Relaxed crystal structures

K2LaBr5 (Pnma), relaxed in r2SCAN+rVV10:
{"group": "Pnma", "cell": {"a": 13.19, "b": 9.242, "c": 8.36}, "sites": [["La", "4c", 0.0079, 0.25, 0.5814], ["K", "8d", 0.172, 1.0059, 0.0556], ["Br", "8d", 0.4199, 0.0465, 0.1724], ["Br", "4c", 0.1865, 0.25, 0.3661], ["Br", "4c", 0.5043, 0.25, 0.5595], ["Br", "4c", 0.2872, 0.25, 0.8321]]}

Na3LaI3Br3 (R3), relaxed in r2SCAN+rVV10:
{"group": "R3", "cell": {"a": 7.635, "c": 21.01}, "sites": [["La", "3a", 0, 0, 0], ["Na", "3a", 0, 0, 0.3173], ["Na", "3a", 0, 0, 0.4856], ["Na", "3a", 0, 0, 0.6728], ["Br", "9b", 0.3252, -0.0201, 0.0698], ["I", "9b", 0.6781, 0.0092, 0.9069]]}

Na3LaI3Br3 (Cm), relaxed in r2SCAN+rVV10:
{"group": "Cm", "cell": {"a": 7.567, "b": 13.086, "c": 7.548, "beta": 109.62}, "sites": [["La", "2a", 0, 0, 0], ["Na", "2a", 0.4979, 0, 0.467], ["Na", "4b", 0.9805, 0.1686, 0.4685], ["Br", "2a", 0.7619, 0, 0.2417], ["Br", "4b", 0.2367, 0.1579, 0.2484], ["I", "2a", 0.2489, 0, 0.7426], ["I", "4b", 0.7418, 0.1687, 0.7396]]}

Na3LaI3Br3 (P21/c), relaxed in r2SCAN+rVV10:
{"group": "P2_1/c", "cell": {"a": 7.49, "b": 21.057, "c": 8.662, "beta": 106.89}, "sites": [["La", "4e", 0.6573, 0.252, 0.1641], ["Na", "4e", 0.7165, 0.0409, 0.4253], ["Na", "4e", 0.7189, 0.0389, 0.933], ["Na", "4e", 0.1603, 0.1309, 0.2908], ["Br", "4e", 0.3668, 0.252, 0.3413], ["Br", "4e", 0.8681, 0.1707, 0.4564], ["Br", "4e", 0.8655, 0.1697, 0.9771], ["I", "4e", 0.4539, 0.1012, 0.111], ["I", "4e", 0.4628, 0.1013, 0.617], ["I", "4e", -0.0017, -0.0041, 0.2511]]}

Cs3LaBr6 (C2/c), relaxed in r2SCAN+rVV10:
{"group": "C2/c", "cell": {"a": 28.417, "b": 8.591, "c": 13.624, "beta": 98.93}, "sites": [["La", "4e", 0, 0.2016, 0.25], ["La", "4c", 0.25, 0.25, 0], ["Cs", "8f", 0.159, 0.1762, 0.2961], ["Cs", "8f", 0.1565, 0.6835, 0.1448], ["Cs", "8f", 0.049, 0.7055, 0.4222], ["Br", "8f", 0.058, 0.2404, 0.4433], ["Br", "8f", 0.0606, 0.4439, 0.1798], ["Br", "8f", 0.0599, 0.9441, 0.199], ["Br", "8f", 0.1725, 0.538, 0.4171], ["Br", "8f", 0.17, 0.0489, 0.0308], ["Br", "8f", 0.2495, 0.3915, 0.197]]}

Rb3LaI3Br3 (C2/c), relaxed in r2SCAN+rVV10:
{"group": "C2/c", "cell": {"a": 28.452, "b": 8.587, "c": 13.863, "beta": 96.76}, "sites": [["La", "4e", 0, 0.1737, 0.25], ["La", "4c", 0.25, 0.25, 0], ["Rb", "8f", 0.1608, 0.1531, 0.2909], ["Rb", "8f", 0.1563, 0.6671, 0.1636], ["Rb", "8f", 0.0539, 0.6735, 0.4279], ["I", "8f", 0.0506, 0.2352, 0.461], ["Br", "8f", 0.0689, 0.4001, 0.1865], ["Br", "8f", 0.0672, 0.9143, 0.2373], ["I", "8f", 0.1724, 0.5031, 0.4242], ["I", "8f", 0.1635, 0.0371, 0.0338], ["Br", "8f", 0.2502, 0.3767, 0.1981]]}

Rb6La2I7Br5 (P1), relaxed in r2SCAN+rVV10:
{"group": "P1", "cell": {"a": 10.018, "b": 10.109, "c": 8.161, "alpha": 90.25, "beta": 91.78, "gamma": 89.92}, "sites": [["La", "1a", 0, 0.5, 0.01], ["La", "1a", 0.5018, -0.001, 0.4702], ["Rb", "1a", -0.0119, 0.0046, -0.0061], ["Rb", "1a", -0.008, 0, 0.4754], ["Rb", "1a", 0.4059, 0.2209, -0.0107], ["Rb", "1a", 0.6009, 0.7725, -0.0251], ["Rb", "1a", 0.7726, 0.4039, 0.4938], ["Rb", "1a", 0.2251, 0.5947, 0.4934], ["Br", "1a", 0.0388, 0.2938, 0.2549], ["Br", "1a", 0.9453, 0.7123, 0.2414], ["Br", "1a", 0.6968, 0.0513, 0.2163], ["Br", "1a", 0.2798, 0.9605, 0.2329], ["Br", "1a", 0.7094, 0.0522, 0.7243], ["I", "1a", 0.2971, 0.9243, 0.7452], ["I", "1a", 0.0723, 0.2884, 0.7379], ["I", "1a", 0.931, 0.7065, 0.7283], ["I", "1a", 0.3042, 0.5683, 0.0284], ["I", "1a", 0.6972, 0.4236, -0.0187], ["I", "1a", 0.43, 0.3007, 0.4787], ["I", "1a", 0.5695, 0.6971, 0.4481]]}

Cs6La2I7Br5 (P1), relaxed in r2SCAN+rVV10:
{"group": "P1", "cell": {"a": 10.281, "b": 10.355, "c": 8.327, "alpha": 90.21, "beta": 91.19, "gamma": 89.85}, "sites": [["La", "1a", 0, 0.5, 0.008], ["La", "1a", 0.4996, -0.001, 0.4785], ["Cs", "1a", -0.0132, 0.0051, -0.003], ["Cs", "1a", -0.009, -0.0005, 0.478], ["Cs", "1a", 0.4027, 0.2228, -0.0053], ["Cs", "1a", 0.6, 0.7732, -0.0154], ["Cs", "1a", 0.7699, 0.3988, 0.4851], ["Cs", "1a", 0.2254, 0.5977, 0.4911], ["Br", "1a", 0.053, 0.2988, 0.2458], ["Br", "1a", 0.9387, 0.7028, 0.2397], ["Br", "1a", 0.6922, 0.0589, 0.2328], ["Br", "1a", 0.2906, 0.9481, 0.2411], ["Br", "1a", 0.6985, 0.0561, 0.7285], ["I", "1a", 0.2951, 0.9253, 0.7455], ["I", "1a", 0.071, 0.2955, 0.7375], ["I", "1a", 0.9267, 0.7024, 0.7346], ["I", "1a", 0.2954, 0.5745, 0.0172], ["I", "1a", 0.7061, 0.4181, -0.0084], ["I", "1a", 0.4217, 0.2922, 0.4841], ["I", "1a", 0.5752, 0.7053, 0.463]]}

Li3LaI3Br3 (P1), relaxed in r2SCAN+rVV10:
{"group": "P1", "cell": {"a": 7.366, "b": 7.207, "c": 7.264, "alpha": 99.83, "beta": 101.27, "gamma": 119.72}, "sites": [["La", "1a", 0, 0, 0], ["Li", "1a", 0.7823, 0.1154, 0.4512], ["Li", "1a", 0.1123, 0.7874, 0.4856], ["Li", "1a", 0.6397, 0.2991, -0.0019], ["Br", "1a", 0.7592, 0.7359, 0.2378], ["Br", "1a", 0.0118, 0.381, 0.2438], ["Br", "1a", 0.4141, 0.0723, 0.2263], ["I", "1a", 0.2434, 0.2337, 0.7176], ["I", "1a", 0.5551, 0.8916, 0.7067], ["I", "1a", 0.8974, 0.5478, 0.7337]]}

Na3LaBr6 (R-3), relaxed in r2SCAN+rVV10:
{"group": "R-3", "cell": {"a": 7.385, "c": 20.196}, "sites": [["La", "3a", 0, 0, 0], ["Na", "3b", 0, 0, 0.5], ["Na", "6c", 0, 0, 0.319], ["Br", "18f", 0.3225, -0.0201, 0.0802]]}

LaSbBr6 (P3), relaxed in r2SCAN:
{"group": "P3", "cell": {"a": 8.648, "c": 4.273}, "sites": [["La", "1b", "1/3", "2/3", 0.25], ["Sb", "1c", "2/3", "1/3", 0.5545], ["Br", "3d", 0.3998, 0.2974, 0.2305], ["Br", "3d", 0.6017, 0.7136, 0.7482]]}

LaAsBr6 (P3), relaxed in r2SCAN:
{"group": "P3", "cell": {"a": 8.921, "c": 4.151}, "sites": [["La", "1b", "1/3", "2/3", 0.25], ["As", "1c", "2/3", "1/3", 0.4868], ["Br", "3d", 0.4205, 0.3026, 0.2092], ["Br", "3d", 0.6022, 0.7321, 0.7488]]}

Na3LaBr6 (R3), relaxed in r2SCAN:
{"group": "R3", "cell": {"a": 7.45, "c": 20.235}, "sites": [["La", "3a", 0, 0, 0], ["Na", "3a", 0, 0, 0.3081], ["Na", "3a", 0, 0, 0.5052], ["Na", "3a", 0, 0, 0.8048], ["Br", "9b", 0.3272, -0.0278, 0.0726], ["Br", "9b", 0.6929, -0.0035, 0.9058]]}

K3LaI3Br3 (R3), relaxed in r2SCAN+rVV10:
{"group": "R3", "cell": {"a": 8.411, "c": 21.148}, "sites": [["La", "3a", 0, 0, 0], ["K", "3a", 0, 0, 0.2963], ["K", "3a", 0, 0, 0.5283], ["K", "3a", 0, 0, 0.8011], ["I", "9b", 0.2855, -0.0536, 0.0812], ["Br", "9b", 0.7273, 0.0075, 0.9145]]}

Na3LaBr6 (R3), relaxed in r2SCAN+rVV10:
{"group": "R3", "cell": {"a": 7.382, "c": 20.006}, "sites": [["La", "3a", 0, 0, 0], ["Na", "3a", 0, 0, 0.3082], ["Na", "3a", 0, 0, 0.5048], ["Na", "3a", 0, 0, 0.8049], ["Br", "9b", 0.3302, -0.0267, 0.0727], ["Br", "9b", 0.6901, -0.0044, 0.905]]}

Na3LaBr6 (P-31c), relaxed in r2SCAN+rVV10:
{"group": "P-31c", "cell": {"a": 7.304, "c": 13.762}, "sites": [["La", "2c", "1/3", "2/3", 0.25], ["Na", "2a", 0, 0, 0.25], ["Na", "4f", "1/3", "2/3", 0.5307], ["Br", "12i", 0.3114, 0.9735, 0.1203]]}

Na3LaBr6 (P21/c), relaxed in r2SCAN+rVV10:
{"group": "P2_1/c", "cell": {"a": 7.116, "b": 19.965, "c": 8.396, "beta": 107.28}, "sites": [["La", "4e", 0.6678, 0.2528, 0.1658], ["Na", "4e", 0.7259, 0.0331, 0.4252], ["Na", "4e", 0.7189, 0.0332, 0.935], ["Na", "4e", 0.1917, 0.1242, 0.296], ["Br", "4e", 0.3562, 0.2564, 0.3379], ["Br", "4e", 0.8909, 0.167, 0.465], ["Br", "4e", 0.8864, 0.1653, 0.978], ["Br", "4e", 0.4766, 0.0982, 0.1227], ["Br", "4e", 0.4833, 0.0991, 0.6142], ["Br", "4e", 1.0057, 0.9983, 0.2506]]}

Na3LaBr6 (C2), relaxed in r2SCAN+rVV10:
{"group": "C2", "cell": {"a": 7.274, "b": 12.591, "c": 7.324, "beta": 110.28}, "sites": [["La", "2a", 0, 0, 0], ["Na", "2a", 0, 0.3366, 0], ["Na", "2b", 0, 0.1697, 0.5], ["Na", "2b", 0, 0.8276, 0.5], ["Br", "4c", 0.7596, -0.0034, 0.2502], ["Br", "4c", 0.2365, 0.1694, 0.2512], ["Br", "4c", 0.2498, 0.8362, 0.249]]}
